Relaxed point defects in Sb16Te3 (R-3m)

Each is one defect in a periodic cell, named by the atoms that it adds and removes. Nearby atoms may have rearranged, and its site needn't be the most stable one. Unless it was free, the lattice is the bulk crystal's, which may come from another functional.

One Te vacancy (Sb64Te11), relaxed in r2SCAN+rVV10:
75
Lattice="8.6416 0 0 -4.3208 7.4839 0 17.2833 -9.9785 36.5728" pbc="T T T"
Te 4.34 0.016 0.006
Te 2.185 3.75 0.005
Te 8.612 -0.016 0.139
Te 6.475 3.739 0.057
Sb 1.998 1.152 1.795
Sb 0.075 5.031 2.007
Sb 6.158 1.56 2.242
Sb 4.43 4.547 2.246
Te -0.077 2.477 3.596
Te -2.216 6.176 3.595
Te 2.205 6.265 3.615
Sb 4.323 0.041 6.034
Sb 2.196 3.729 6.031
Sb 8.631 -0.004 6.107
Sb 6.44 3.72 6.069
Sb 0.006 4.994 7.504
Sb 6.465 1.241 7.611
Sb 2.163 1.252 7.599
Sb 4.306 4.981 7.61
Sb 6.479 -1.247 9.904
Sb 10.803 -1.24 9.9
Sb 4.315 2.493 9.91
Sb 8.647 2.494 9.9
Sb 4.318 -0.002 11.419
Sb 8.642 0.001 11.411
Sb 2.156 3.743 11.419
Sb 6.481 3.744 11.408
Sb 8.649 -2.494 13.713
Sb 12.966 -2.492 13.715
Sb 6.485 1.254 13.713
Sb 10.808 1.252 13.715
Sb 6.486 -1.244 15.22
Sb 10.806 -1.244 15.223
Sb 4.325 2.498 15.226
Sb 8.646 2.497 15.224
Sb 10.814 -3.735 17.523
Sb 15.133 -3.735 17.524
Sb 8.653 0.007 17.528
Sb 12.973 0.006 17.524
Sb 8.652 -2.49 19.033
Sb 12.972 -2.489 19.035
Sb 6.49 1.255 19.033
Sb 10.814 1.255 19.034
Sb 12.978 -4.979 21.333
Sb 17.3 -4.979 21.336
Sb 10.818 -1.238 21.333
Sb 15.137 -1.239 21.336
Sb 10.819 -3.732 22.844
Sb 15.136 -3.734 22.843
Sb 8.656 0.009 22.844
Sb 12.976 0.008 22.843
Sb 15.14 -6.226 25.146
Sb 19.466 -6.225 25.138
Sb 12.981 -2.483 25.141
Sb 17.304 -2.481 25.138
Sb 17.304 -4.977 26.649
Sb 15.142 -1.236 26.648
Sb 12.978 -4.977 26.653
Sb 10.82 -1.239 26.653
Sb 17.311 -7.468 28.958
Sb 21.615 -7.477 28.966
Sb 15.15 -3.726 28.959
Sb 19.464 -3.73 28.973
Sb 15.14 -6.227 30.464
Sb 19.462 -6.228 30.498
Sb 12.984 -2.481 30.475
Sb 17.299 -2.482 30.497
Te 19.461 -8.721 32.999
Te 23.798 -8.723 32.965
Te 17.238 -5.015 32.989
Te 21.627 -4.965 32.965
Sb 19.355 -3.794 34.529
Sb 21.609 -7.482 34.648
Sb 17.298 -7.544 34.793
Sb 15.074 -3.699 34.794

One Sb vacancy (Sb63Te12), relaxed in r2SCAN+rVV10:
75
Lattice="8.6416 0 0 -4.3208 7.4839 0 17.2833 -9.9785 36.5728" pbc="T T T"
Sb 0 4.989 1.585
Sb 2.155 1.244 1.915
Sb 6.487 1.244 1.915
Sb 4.321 4.995 1.915
Te 0 2.507 3.582
Te 4.321 2.495 3.625
Te -2.15 6.23 3.582
Te 2.15 6.23 3.582
Sb 4.321 -0.004 6.042
Sb 8.642 0 5.95
Sb 2.157 3.744 6.042
Sb 6.484 3.744 6.042
Sb 2.142 1.237 7.543
Sb 6.499 1.237 7.543
Sb 4.321 5.01 7.543
Sb 0 4.989 7.567
Sb 6.484 -1.245 9.882
Sb 10.799 -1.245 9.882
Sb 4.321 2.495 9.862
Sb 8.642 2.491 9.882
Sb 4.321 0.005 11.393
Sb 8.642 0 11.402
Sb 2.165 3.74 11.393
Sb 6.477 3.74 11.393
Sb 8.642 -2.499 13.711
Sb 12.962 -2.495 13.708
Sb 6.478 1.249 13.711
Sb 10.805 1.249 13.711
Sb 6.481 -1.247 15.224
Sb 10.802 -1.247 15.224
Sb 4.321 2.495 15.233
Sb 8.642 2.495 15.224
Sb 8.642 0 17.544
Sb 10.803 -3.741 17.551
Sb 15.122 -3.741 17.551
Sb 12.962 -0.001 17.551
Sb 8.642 -2.492 19.064
Sb 12.962 -2.495 19.068
Sb 6.483 1.246 19.064
Sb 10.8 1.246 19.064
Sb 12.962 -4.991 21.391
Sb 17.283 -4.989 21.38
Sb 10.8 -1.246 21.391
Sb 15.125 -1.246 21.391
Sb 10.798 -3.744 22.905
Sb 15.127 -3.744 22.905
Sb 8.642 0 22.912
Sb 12.962 0.005 22.905
Sb 15.137 -6.228 25.221
Sb 19.429 -6.228 25.221
Sb 12.962 -2.495 25.193
Sb 17.283 -2.511 25.221
Sb 12.962 -4.982 26.721
Sb 10.808 -1.251 26.721
Sb 15.117 -1.251 26.721
Sb 17.283 -4.989 26.785
Sb 21.604 -7.484 29.009
Sb 17.283 -7.544 29.078
Sb 15.07 -3.712 29.078
Sb 19.496 -3.712 29.078
Sb 15.123 -6.236 30.522
Sb 19.443 -6.236 30.522
Sb 17.283 -2.495 30.522
Sb 12.962 -2.495 30.802
Te 17.283 -4.989 32.88
Te 19.493 -8.703 32.963
Te 23.715 -8.703 32.963
Te 21.604 -5.046 32.963
Sb 17.283 -7.538 34.514
Sb 15.076 -3.715 34.514
Sb 19.49 -3.715 34.514
Te 21.604 -9.945 36.524
Te 19.473 -6.253 36.524
Te 23.736 -6.253 36.524
Te 12.962 -2.495 36.543
